Relaxed structures from a DFT study of the (122) twin boundary in monoclinic HfO2

They can include metastable forms and reference structures, such as a clean host or a free molecule. Learned potentials proposed many of the starting structures, and made any amorphous part.

One form of the boundary (72 Hf and 144 O atoms), relaxed in r2SCAN:
216
Lattice="7.4085 0 0 2.4215 11.2061 0 0 0 30.1138" pbc="T T T"
O 3.345 3.284 0.125
Hf 2.649 1.351 0.196
Hf 6.652 1.466 0.45
O 2.127 6.217 0.647
O 4.703 0.627 0.715
O 8.88 9.161 0.712
O 3.94 8.433 0.926
O 0.902 0.185 1.02
O 5.757 5.758 0.957
Hf 3.798 4.964 1.2
Hf 7.805 5.069 1.502
O 7.125 3.132 1.569
O 6.275 9.684 1.727
Hf 5.649 7.748 1.838
Hf 2.259 7.89 2.127
O 2.734 1.451 2.308
O 2.117 4.374 2.382
O 7.707 7.035 2.383
O 6.39 0.988 2.607
O 4.602 3.672 2.614
O 3.938 6.626 2.686
Hf 4.428 0.112 2.848
Hf 1.003 0.245 3.151
O 2.753 9.558 3.203
Hf 6.29 2.924 3.494
O 6.976 4.838 3.474
Hf 2.942 3.127 3.761
O 5.763 7.806 3.987
O 5.165 10.825 4.043
O 0.983 2.272 4.098
O 7.626 9.931 4.055
O 4.562 1.795 4.321
O 2.019 7.366 4.261
Hf 7.473 6.587 4.558
O 3.369 4.815 4.897
Hf 4.022 6.791 4.871
O 7.422 0.134 5.101
Hf 9.289 9.349 5.203
Hf 5.928 9.448 5.373
O 3.931 8.786 5.571
O 5.732 5.953 5.737
O 6.345 2.703 5.789
O 2.76 2.606 5.931
O 8.22 5.189 5.861
O 7.634 8.211 5.888
Hf 0.883 1.723 6.113
O 7.04 10.95 6.35
Hf 4.621 1.765 6.478
O 2.019 0.241 6.75
Hf 2.543 4.591 6.815
O 3.122 6.622 6.858
Hf 6.501 4.532 6.952
O 0.81 3.334 7.537
O 4.544 3.82 7.536
O 5.725 8.937 7.52
O 2.05 9.423 7.521
Hf 4.008 10.135 8.105
O 5.615 1.019 8.199
Hf 7.458 10.194 8.241
O 6.934 5.844 8.307
Hf 2.127 7.368 8.579
O 2.125 5.347 8.706
Hf 5.798 7.326 8.944
O 7.675 8.209 9.126
O 2.719 2.608 9.169
O 5.726 10.792 9.196
O 0.817 0.349 9.32
O 3.851 8.306 9.267
O 6.424 3.183 9.485
Hf 1.013 3.845 9.684
Hf 4.374 3.746 9.854
O 4.929 5.737 9.956
Hf 6.516 1.188 10.186
O 8.284 10.418 10.16
Hf 2.558 0.984 10.499
O 2.068 7.398 10.735
O 4.512 1.763 10.796
O 2.711 4.328 11.002
O 7.658 5.222 11.014
O 5.898 7.875 10.959
O 0.848 2.203 11.07
Hf 7.857 8.73 11.296
Hf 3.797 8.527 11.563
O 4.482 10.441 11.583
O 5.247 3.955 11.854
Hf 5.918 5.848 11.906
Hf 1.934 5.715 12.209
O 6.432 1.023 12.371
O 3.896 6.591 12.45
O 2.108 9.275 12.443
O 2.792 1.432 12.674
O 7.649 7.054 12.749
O 7.032 9.977 12.675
Hf 4.752 2.287 12.93
Hf 0.734 2.145 13.219
O 1.36 4.081 13.33
O 4.631 8.735 13.488
Hf 5.312 10.672 13.555
Hf 8.713 10.567 13.857
O 5.817 5.788 14.037
O 0.842 0.155 14.099
O 6.433 2.83 14.131
O 3.965 3.558 14.345
O 2.21 6.23 14.342
O 4.621 0.614 14.41
Hf 4.158 7.069 14.607
Hf 7.564 6.954 14.861
O 8.26 8.887 14.932
O 1.57 2.319 15.182
Hf 2.266 4.252 15.253
Hf 5.672 4.137 15.507
O 5.209 10.592 15.704
O 7.62 4.976 15.772
O 5.865 7.648 15.769
O 3.397 8.376 15.982
O 8.988 11.051 16.014
O 4.013 5.418 16.076
Hf 1.117 0.639 16.257
Hf 4.518 0.534 16.559
O 5.199 2.471 16.626
O 8.47 7.125 16.784
Hf 9.096 9.061 16.895
Hf 5.078 8.919 17.184
O 2.798 1.229 17.438
O 2.181 4.152 17.365
O 7.038 9.774 17.44
O 7.722 1.931 17.671
O 5.934 4.615 17.664
O 3.398 10.183 17.742
Hf 7.896 5.491 17.905
Hf 3.912 5.358 18.208
O 4.583 7.251 18.26
O 5.348 0.765 18.531
Hf 6.033 2.679 18.55
Hf 1.973 2.476 18.818
O 8.982 9.003 19.044
O 2.172 5.984 19.1
O 7.118 6.878 19.112
O 3.932 3.331 19.155
O 5.318 9.443 19.318
O 7.762 3.808 19.378
Hf 7.272 10.222 19.615
Hf 3.314 10.018 19.928
O 1.546 0.788 19.954
O 4.901 5.469 20.158
Hf 5.455 7.46 20.259
Hf 8.817 7.361 20.429
O 3.406 8.023 20.628
O 5.979 2.9 20.846
O 9.013 10.857 20.794
O 4.104 0.414 20.918
O 7.111 8.598 20.945
O 2.155 2.997 20.988
Hf 4.032 3.88 21.17
O 7.705 5.859 21.407
Hf 7.703 3.838 21.535
O 2.896 5.362 21.806
Hf 2.372 1.013 21.872
O 4.215 10.187 21.915
Hf 5.822 1.071 22.009
O 7.78 1.783 22.593
O 4.105 2.269 22.594
O 5.286 7.386 22.578
O 9.02 7.872 22.576
Hf 3.329 6.674 23.162
O 6.708 4.584 23.256
Hf 7.287 6.616 23.298
O 7.811 10.965 23.364
Hf 5.209 9.441 23.635
O 2.79 0.256 23.763
Hf 8.947 9.483 24.001
O 2.196 2.995 24.226
O 7.07 8.6 24.183
O 1.61 6.017 24.253
O 3.485 8.503 24.324
O 4.098 5.254 24.377
O 5.899 2.42 24.542
Hf 3.902 1.758 24.741
Hf 0.54 1.857 24.911
O 2.408 11.072 25.012
Hf 5.808 4.415 25.243
O 6.461 6.391 25.217
Hf 2.357 4.619 25.556
O 5.268 9.411 25.792
O 7.811 3.84 25.853
O 8.847 8.934 26.016
O 4.665 0.381 26.071
O 2.203 1.275 26.059
O 4.067 3.4 26.127
Hf 6.887 8.08 26.353
O 2.854 6.368 26.64
Hf 3.54 8.282 26.62
O 7.076 1.648 26.911
Hf 8.827 10.961 26.963
Hf 5.402 11.094 27.266
O 5.892 4.58 27.428
O 5.228 7.534 27.5
O 3.44 10.218 27.507
O 2.123 4.171 27.731
O 7.713 6.832 27.732
O 7.096 9.756 27.806
Hf 7.571 3.316 27.987
Hf 4.181 3.458 28.276
O 3.555 1.522 28.387
O 2.705 8.074 28.545
Hf 2.025 6.137 28.611
Hf 6.032 6.242 28.914
O 8.928 11.021 29.094
O 5.89 2.773 29.188
O 4.073 5.448 29.156
O 0.95 2.045 29.401
O 5.127 10.579 29.399
O 7.703 4.989 29.467
Hf 3.178 9.74 29.664
Hf 7.181 9.855 29.917
O 6.485 7.922 29.989

One form of the boundary (72 Hf and 144 O atoms), relaxed in r2SCAN:
216
Lattice="7.4085 0 0 2.4215 11.2061 0 0 0 30.4736" pbc="T T T"
Hf 3.84 6.93 0.213
O 4.541 8.861 0.15
Hf 7.851 7.068 0.487
O 0.929 0.597 0.646
O 7.689 3.54 0.664
O 5.897 6.24 0.704
O 2.75 2.871 0.943
O 4.531 0.184 0.951
O 2.108 5.789 1.033
Hf 5.003 10.532 1.221
Hf 8.994 10.685 1.488
O 8.272 8.764 1.557
Hf 4.455 2.156 1.812
O 5.187 4.063 1.76
Hf 1.044 2.301 2.091
O 6.523 1.454 2.367
O 3.941 7.032 2.352
O 3.277 9.98 2.412
O 7.571 6.585 2.635
O 2.704 1.013 2.66
O 5.739 9.296 2.666
Hf 5.635 5.71 2.882
O 1.474 3.937 3.211
Hf 2.219 5.859 3.192
O 8.104 10.509 3.425
Hf 7.49 8.577 3.527
Hf 4.024 8.692 3.8
O 4.544 2.189 3.921
O 3.945 5.132 4.023
O 2.064 7.826 4.046
O 0.8 1.711 4.304
O 6.446 4.533 4.279
O 5.752 7.451 4.333
Hf 6.24 0.965 4.548
Hf 2.838 1.13 4.727
O 4.522 10.386 4.979
Hf 8.099 3.646 5.21
O 1.537 5.581 5.218
Hf 4.68 3.846 5.462
O 2.741 2.972 5.612
O 7.568 8.629 5.746
O 4.466 0.426 5.763
O 6.313 2.645 5.828
O 9.368 10.756 5.819
O 3.739 8.089 5.927
Hf 1.775 7.217 6.347
Hf 5.838 7.472 6.372
O 5.301 5.508 6.539
Hf 3.643 10.067 6.824
Hf 7.682 10.375 7.098
O 7.424 6.516 7.228
O 1.585 0.68 7.44
O 8.162 3.667 7.379
O 5.611 9.175 7.525
O 4.4 3.572 7.711
O 2.796 6.283 7.797
O 9.372 9.27 7.857
O 6.213 0.913 8.008
Hf 6.471 4.772 8.139
Hf 2.433 4.464 8.413
O 6.511 11.111 8.698
Hf 0.565 1.614 8.889
Hf 4.628 1.869 8.865
O 2.528 2.486 9.31
O 8.157 5.153 9.418
O 7.523 8.248 9.409
O 6.357 3.026 9.491
O 5.677 6.029 9.474
O 3.952 8.575 9.625
Hf 5.891 9.449 9.775
Hf 9.31 9.249 10.027
O 2.748 11.184 10.019
O 3.311 4.783 10.258
Hf 4.049 6.733 10.51
Hf 7.451 6.568 10.689
O 4.541 1.848 10.904
O 2.011 7.314 10.933
O 7.657 10.136 10.958
O 0.853 2.223 11.191
O 5.156 10.735 11.214
O 5.755 7.792 11.316
Hf 2.813 3.089 11.437
Hf 6.279 2.974 11.71
O 6.894 4.906 11.812
Hf 1.008 0.256 12.044
O 2.685 9.54 12.026
Hf 4.424 0.107 12.355
O 6.361 0.982 12.602
O 4.529 3.693 12.57
O 3.915 6.616 12.577
O 2.066 4.377 12.825
O 2.73 1.429 12.885
O 7.733 7.057 12.87
Hf 2.255 7.904 13.146
Hf 5.666 7.759 13.425
O 6.397 9.666 13.477
O 7.062 3.161 13.68
Hf 7.783 5.082 13.749
Hf 3.792 4.929 14.016
O 0.897 0.186 14.204
O 5.742 5.787 14.286
O 3.961 8.474 14.293
O 4.686 0.637 14.533
O 2.14 6.2 14.591
O 8.9 9.143 14.573
Hf 6.64 1.465 14.75
Hf 2.63 1.327 15.023
O 3.331 3.258 15.086
O 6.499 7.948 15.387
Hf 7.2 9.879 15.45
Hf 3.189 9.741 15.724
O 0.93 2.063 15.901
O 7.69 5.006 15.883
O 5.144 10.569 15.941
O 5.869 2.732 16.18
O 4.088 5.419 16.188
O 8.933 11.02 16.27
Hf 6.038 6.277 16.458
Hf 2.047 6.124 16.725
O 2.768 8.045 16.793
O 3.433 1.54 16.997
Hf 4.164 3.447 17.049
Hf 7.575 3.302 17.328
O 2.097 4.149 17.604
O 7.764 6.829 17.649
O 7.1 9.777 17.589
O 5.915 4.59 17.896
O 5.301 7.513 17.903
O 3.469 10.225 17.872
Hf 5.406 11.099 18.118
O 7.145 1.666 18.447
Hf 8.822 10.95 18.429
O 2.936 6.3 18.661
Hf 3.551 8.232 18.763
Hf 7.017 8.117 19.037
O 4.075 3.414 19.157
O 4.674 0.471 19.26
O 8.977 8.983 19.283
O 2.173 1.07 19.516
O 7.819 3.892 19.541
O 5.289 9.358 19.57
Hf 2.379 4.638 19.785
Hf 5.781 4.473 19.964
O 6.519 6.423 20.215
Hf 0.52 1.957 20.447
O 7.082 0.022 20.455
Hf 3.939 1.757 20.699
O 5.878 2.631 20.849
O 4.153 5.177 21
O 3.473 8.18 20.982
O 2.307 2.958 21.064
O 1.673 6.053 21.056
O 7.302 8.72 21.163
Hf 5.202 9.337 21.608
Hf 9.265 9.592 21.584
O 3.319 0.095 21.776
Hf 7.397 6.742 22.061
Hf 3.359 6.434 22.335
O 3.617 10.293 22.465
O 0.458 1.936 22.616
O 7.034 4.923 22.677
O 5.43 7.634 22.762
O 4.219 2.031 22.948
O 8.245 10.526 23.033
O 1.668 7.539 23.094
O 2.406 4.69 23.245
Hf 2.148 0.831 23.376
Hf 6.187 1.139 23.65
O 4.529 5.698 23.935
Hf 3.992 3.734 24.102
Hf 8.055 3.989 24.126
O 6.091 3.117 24.547
O 3.517 8.561 24.646
O 0.462 0.45 24.654
O 2.262 2.577 24.728
O 5.364 10.78 24.711
O 7.089 8.234 24.862
Hf 5.15 7.36 25.011
O 8.293 5.625 25.256
Hf 1.731 7.56 25.263
O 5.308 0.82 25.495
Hf 6.992 10.077 25.746
Hf 3.59 10.241 25.926
O 4.078 3.755 26.141
O 3.384 6.673 26.195
O 9.03 9.495 26.17
O 7.766 3.38 26.428
O 5.885 6.074 26.451
O 5.286 9.017 26.553
Hf 5.806 2.514 26.674
Hf 2.34 2.629 26.947
O 1.726 0.697 27.049
Hf 7.611 5.347 27.281
O 8.356 7.269 27.263
Hf 4.195 5.496 27.592
O 4.091 1.91 27.807
O 2.259 4.622 27.839
O 7.125 10.193 27.814
O 6.553 1.226 28.062
O 5.889 4.174 28.122
O 3.307 9.752 28.106
Hf 8.786 8.906 28.383
O 4.643 7.143 28.713
Hf 5.375 9.05 28.661
O 1.558 2.442 28.917
Hf 0.836 0.521 28.985
Hf 4.827 0.674 29.253
O 7.722 5.417 29.44
O 7.08 8.335 29.53
O 5.299 11.022 29.522
O 3.933 4.966 29.77
O 2.141 7.666 29.81
O 8.901 10.609 29.827
Hf 1.979 4.138 29.987
O 5.289 2.345 30.323
Hf 5.99 4.276 30.26

One form of the boundary (72 Hf and 144 O atoms), relaxed in r2SCAN:
216
Lattice="7.4085 0 0 2.4215 11.2061 0 0.01 0.3103 30.2691" pbc="T T T"
O 4.633 8.865 0.128
Hf 3.871 6.951 0.194
Hf 7.859 7.073 0.448
O 0.921 0.608 0.652
O 7.65 3.528 0.684
O 5.918 6.215 0.713
O 4.542 0.154 0.97
O 2.712 2.857 0.962
O 2.101 5.798 1.018
Hf 5.012 10.558 1.196
Hf 9.028 10.659 1.493
O 8.288 8.746 1.565
O 5.074 4.075 1.75
Hf 4.417 2.148 1.852
Hf 1.024 2.293 2.134
O 6.459 1.417 2.348
O 3.959 7.032 2.304
O 3.337 9.909 2.317
O 7.578 6.6 2.607
O 2.703 1.029 2.697
O 5.827 9.343 2.684
Hf 5.624 5.699 2.874
Hf 2.191 5.867 3.139
O 1.472 3.997 3.176
Hf 7.494 8.52 3.515
O 8.327 10.4 3.518
Hf 4.143 8.715 3.768
O 4.562 2.208 4.031
O 6.336 4.298 4.14
O 3.911 5.235 4.062
O 2.199 7.873 4.106
O 0.726 1.794 4.23
O 5.768 7.397 4.316
Hf 6.194 0.961 4.511
Hf 2.754 1.151 4.876
O 4.382 10.399 4.896
O 8.55 5.785 5.056
Hf 8.064 3.807 5.194
Hf 4.609 3.892 5.442
O 2.66 3.16 5.467
O 4.457 0.18 5.597
O 7.543 8.389 5.77
O 6.431 2.536 6.039
O 3.978 8.158 5.978
Hf 2.074 7.319 6.137
O 9.418 11.128 6.12
O 5.74 5.403 6.389
Hf 5.858 7.401 6.48
O 3.085 5.765 6.735
O 1.847 1.018 6.767
Hf 3.779 10.138 6.893
Hf 7.671 10.171 7.047
O 8.161 3.848 7.43
O 4.377 3.424 7.538
O 1.991 8.985 7.46
O 5.734 9.516 7.543
Hf 7.421 1.599 7.668
O 5.575 0.618 8.104
Hf 2.633 4.565 8.235
O 6.853 6.731 8.184
Hf 6.161 4.729 8.327
O 3.104 11.084 8.611
Hf 4.406 1.951 9.134
O 6.366 2.76 9.159
O 4.465 5.372 9.185
O 3.919 8.409 9.181
O 1.992 6.114 9.351
O 7.651 8.981 9.431
O 2.697 3.011 9.547
Hf 2.244 9.602 9.776
O 3.754 0.25 9.995
Hf 5.581 9.496 9.951
O 7.04 4.981 10.193
Hf 7.709 6.94 10.24
Hf 3.744 6.716 10.553
O 5.711 7.515 10.807
O 0.83 1.979 11.01
O 3.915 10.127 11.014
O 4.706 2.392 11.115
O 2.046 7.941 11.113
O 8.861 10.974 11.062
Hf 6.684 3.254 11.356
O 3.293 5.016 11.644
Hf 2.538 3.073 11.656
O 6.458 9.69 11.897
Hf 4.729 0.401 12.02
Hf 0.731 0.322 12.269
O 7.626 6.797 12.413
O 2.726 1.115 12.535
O 0.895 3.947 12.497
O 4.01 7.205 12.72
O 5.822 4.509 12.768
O 6.416 1.577 12.863
Hf 5.961 8.037 13.005
Hf 1.945 7.909 13.293
O 2.581 9.835 13.379
O 3.39 3.307 13.594
Hf 4.107 5.22 13.615
Hf 7.49 5.126 13.942
O 4.61 0.327 14.132
O 2.052 5.932 14.169
O 7.644 8.597 14.185
O 1.004 0.795 14.412
O 5.182 9.315 14.412
O 5.827 6.385 14.485
Hf 2.957 1.627 14.686
Hf 6.361 1.501 14.966
O 7.071 3.43 15.014
O 2.769 8.086 15.255
Hf 3.479 10.015 15.304
Hf 6.883 9.89 15.583
O 4.013 5.131 15.784
O 4.658 2.202 15.857
O 8.836 10.722 15.857
O 2.196 2.92 16.084
O 7.788 5.584 16.1
O 5.23 11.189 16.137
Hf 2.35 6.39 16.327
Hf 5.733 6.296 16.654
O 6.45 8.21 16.675
O 7.259 1.681 16.89
Hf 7.895 3.607 16.976
Hf 3.879 3.48 17.264
O 3.424 9.939 17.406
O 5.83 4.311 17.549
O 4.018 7.008 17.501
O 7.114 10.402 17.734
O 8.945 7.57 17.772
O 2.214 4.719 17.856
Hf 9.109 11.194 18
Hf 5.111 11.116 18.249
O 3.382 1.827 18.372
O 6.547 6.501 18.625
Hf 7.302 8.443 18.613
Hf 3.156 8.262 18.913
O 0.979 0.542 19.207
O 7.794 3.575 19.156
O 5.134 9.125 19.154
O 5.925 1.39 19.256
O 9.01 9.537 19.259
O 4.129 4.001 19.462
Hf 6.096 4.8 19.716
Hf 2.131 4.576 20.029
O 2.8 6.535 20.076
Hf 4.259 2.021 20.319
O 6.086 11.267 20.274
Hf 7.596 1.914 20.493
O 7.143 8.505 20.722
O 2.189 2.536 20.838
O 7.848 5.402 20.918
O 5.921 3.107 21.088
O 5.375 6.144 21.084
O 3.474 8.757 21.11
Hf 5.434 9.565 21.135
O 6.736 0.432 21.658
Hf 3.679 6.787 21.943
Hf 7.206 6.951 22.034
O 2.987 4.785 22.085
O 4.265 10.899 22.165
Hf 2.419 9.918 22.601
O 4.106 2.001 22.726
O 5.463 8.093 22.731
O 7.849 2.532 22.809
O 1.679 7.668 22.84
Hf 2.169 1.345 23.223
Hf 6.061 1.379 23.376
O 6.755 5.752 23.534
O 7.993 10.499 23.502
Hf 3.982 4.115 23.789
O 4.1 6.113 23.88
O 0.422 0.389 24.149
Hf 7.766 4.198 24.132
O 3.409 8.98 24.23
O 5.862 3.358 24.291
O 2.297 3.127 24.499
O 5.383 11.336 24.672
Hf 5.231 7.624 24.828
O 7.18 8.357 24.802
Hf 1.776 7.709 25.075
O 1.29 5.731 25.213
O 5.458 1.118 25.373
Hf 7.086 10.366 25.393
Hf 3.646 10.555 25.759
O 4.072 4.119 25.953
O 9.114 9.722 26.039
O 3.504 7.218 26.129
O 7.641 3.644 26.163
O 5.929 6.282 26.207
O 5.278 9.308 26.238
Hf 5.696 2.801 26.501
O 1.513 1.116 26.751
Hf 2.346 2.996 26.754
Hf 7.649 5.649 27.13
O 8.367 7.519 27.093
Hf 4.216 5.817 27.395
O 4.013 2.173 27.585
O 7.137 10.488 27.572
O 2.262 4.916 27.662
O 3.381 10.1 27.921
O 6.503 1.607 27.952
O 5.881 4.485 27.965
Hf 8.816 9.224 28.135
Hf 5.423 9.369 28.417
O 4.766 7.442 28.519
O 1.552 2.771 28.704
Hf 0.812 0.857 28.776
Hf 4.828 0.959 29.073
O 7.739 5.718 29.251
O 7.127 8.66 29.307
O 5.298 11.363 29.299
O 3.922 5.301 29.556
O 2.19 7.988 29.585
O 8.919 10.908 29.617
Hf 1.981 4.443 29.821
O 5.207 2.652 30.141
Hf 5.969 4.565 30.075

The cleaved cell (72 Hf and 144 O atoms), relaxed in r2SCAN:
216
Lattice="7.4085 0 0 2.4215 11.2061 0 0 0 43.1138" pbc="T T F"
O 5.579 9.039 5.857
O 2.022 9.205 6.102
O 3.802 6.757 6.318
O 5.767 0.676 6.545
Hf 3.912 10.051 6.53
Hf 7.405 10.12 6.693
O 8.502 5.561 6.773
Hf 2.046 7.276 7.043
Hf 5.418 7.418 7.31
O 5.646 11.015 7.345
O 2.664 2.806 7.515
O 7.429 8.094 7.51
O 0.83 0.379 7.638
O 6.426 3.148 7.735
Hf 0.981 4.003 7.998
O 3.928 8.722 7.957
O 5.304 5.629 8.24
Hf 4.404 3.77 8.302
Hf 6.478 1.162 8.381
O 8.097 10.369 8.586
Hf 2.519 1.057 8.806
O 2.715 4.751 9.039
O 4.495 1.812 9.109
O 2.037 7.46 9.105
O 0.852 2.226 9.413
O 7.636 5.11 9.539
O 5.794 7.848 9.45
Hf 7.755 8.692 9.679
O 4.529 10.535 9.974
Hf 3.768 8.639 10.056
O 5.047 4.024 10.241
Hf 5.928 5.898 10.301
Hf 1.935 5.767 10.613
O 6.409 1.037 10.732
O 2.044 9.327 10.81
O 3.881 6.639 10.851
O 2.827 1.495 11.046
O 7.68 7.053 11.138
O 7.005 9.951 11.115
Hf 4.782 2.287 11.302
Hf 0.754 2.158 11.536
O 1.562 4.058 11.635
O 4.582 8.823 11.949
Hf 5.331 10.746 11.948
Hf 8.712 10.604 12.231
O 6.485 2.947 12.413
O 5.829 5.833 12.426
O 0.847 0.206 12.461
O 4.643 0.658 12.8
O 4.018 3.527 12.786
O 2.224 6.252 12.752
Hf 4.174 7.101 13.012
Hf 7.587 6.991 13.275
O 8.308 8.911 13.324
O 1.547 2.362 13.557
Hf 2.313 4.263 13.627
Hf 5.71 4.159 13.885
O 7.66 5.003 14.141
O 5.225 10.641 14.098
O 5.888 7.694 14.156
O 3.419 8.381 14.413
O 9.017 11.083 14.399
O 4.057 5.442 14.462
Hf 1.139 0.688 14.634
Hf 4.548 0.57 14.956
O 5.288 2.486 15.001
O 8.475 7.164 15.185
Hf 9.125 9.102 15.287
Hf 5.101 8.96 15.581
O 2.218 4.184 15.75
O 2.834 1.291 15.808
O 7.066 9.814 15.83
O 7.761 1.952 16.08
O 5.976 4.643 16.05
O 3.429 10.224 16.137
Hf 7.937 5.516 16.291
Hf 3.954 5.389 16.596
O 4.636 7.279 16.653
O 5.366 0.804 16.925
Hf 6.077 2.713 16.942
Hf 2.012 2.51 17.212
O 9.014 9.037 17.436
O 3.974 3.364 17.541
O 2.215 6.018 17.484
O 7.163 6.895 17.514
O 5.354 9.476 17.711
O 7.804 3.84 17.772
Hf 7.308 10.257 18.008
O 1.599 0.818 18.345
Hf 3.35 10.052 18.322
O 4.942 5.498 18.547
Hf 5.496 7.49 18.647
Hf 8.855 7.391 18.819
O 3.444 8.055 19.016
O 6.02 2.932 19.238
O 9.052 10.9 19.175
O 4.143 0.441 19.319
O 7.149 8.628 19.336
O 2.197 3.029 19.382
Hf 4.075 3.909 19.56
O 7.757 5.887 19.807
Hf 7.742 3.867 19.931
O 2.946 5.391 20.201
Hf 2.412 1.044 20.268
O 4.246 10.22 20.312
Hf 5.862 1.105 20.404
O 0.411 1.817 20.987
O 4.147 2.302 20.991
O 5.326 7.421 20.972
O 9.062 7.907 20.969
O 6.739 4.619 21.647
Hf 3.368 6.71 21.552
Hf 7.327 6.649 21.692
O 7.864 10.995 21.756
Hf 5.249 9.469 22.028
O 2.843 0.282 22.152
Hf 8.99 9.513 22.401
O 2.234 3.024 22.625
O 1.65 6.047 22.64
O 7.112 8.633 22.578
O 3.526 8.532 22.724
O 4.136 5.301 22.781
O 5.938 2.452 22.944
Hf 3.941 1.785 23.141
Hf 0.581 1.885 23.313
O 2.451 11.1 23.412
Hf 5.844 4.45 23.634
O 6.513 6.422 23.615
Hf 2.393 4.657 23.95
O 7.848 3.875 24.247
O 5.311 9.439 24.187
O 2.247 1.289 24.446
O 8.889 8.963 24.419
O 4.711 0.404 24.467
O 4.1 3.437 24.517
Hf 6.928 8.111 24.75
O 2.873 6.405 25.041
Hf 3.581 8.312 25.017
O 7.124 1.677 25.308
Hf 8.871 10.988 25.368
Hf 5.445 11.108 25.661
O 5.922 4.625 25.82
O 5.267 7.562 25.888
O 3.482 10.237 25.905
O 2.153 4.212 26.13
O 7.748 6.888 26.154
O 7.136 9.783 26.213
Hf 7.597 3.363 26.373
Hf 4.213 3.513 26.661
O 3.585 1.563 26.753
Hf 2.051 6.17 27.022
O 2.778 8.087 26.966
Hf 6.061 6.299 27.332
O 8.976 11.03 27.497
O 5.914 2.795 27.55
O 4.105 5.495 27.559
O 0.971 2.096 27.791
O 5.166 10.604 27.805
O 7.721 5.032 27.87
Hf 3.214 9.736 28.083
Hf 7.227 9.861 28.34
O 6.473 7.962 28.414
Hf 2.689 1.401 28.642
O 3.4 3.319 28.616
Hf 6.653 1.514 28.934
O 4.729 0.648 29.204
O 2.147 6.285 29.173
O 8.928 9.169 29.244
O 0.919 0.229 29.482
O 5.771 5.805 29.501
O 3.979 8.567 29.587
Hf 3.809 5.025 29.717
Hf 7.809 5.133 30.026
O 7.088 3.179 30.053
O 6.407 9.675 30.315
Hf 5.677 7.753 30.463
Hf 2.287 7.905 30.735
O 2.755 1.436 30.751
O 2.098 4.347 30.804
O 7.74 7.062 30.932
O 6.4 0.986 31.117
O 4.574 3.741 31.126
O 3.926 6.638 31.227
Hf 4.43 0.142 31.351
Hf 1.037 0.283 31.5
O 2.625 9.676 31.844
Hf 6.268 2.986 31.975
O 7.061 4.849 32.025
Hf 2.86 3.124 32.2
O 0.899 2.122 32.517
O 5.101 10.816 32.522
O 5.802 7.852 32.552
O 4.486 1.853 32.709
O 2.013 7.4 32.868
O 7.64 10.278 32.862
Hf 7.442 6.578 33.238
O 3.241 4.724 33.38
Hf 4.03 6.74 33.613
Hf 9.309 9.35 33.788
Hf 5.925 9.583 33.985
O 6.337 2.624 34.133
O 3.979 8.759 34.231
O 2.612 2.447 34.3
O 5.758 5.934 34.285
O 7.594 8.382 34.48
Hf 0.69 1.806 34.622
O 8.192 5.268 34.585
O 2.457 11.159 34.557
Hf 4.473 1.79 34.756
O 6.277 11.18 35.182
Hf 2.548 4.506 35.311
O 3.259 6.278 35.401
Hf 6.469 4.577 35.77
O 4.445 3.48 35.858
O 0.781 3.166 36.053
O 6.586 5.511 37.257
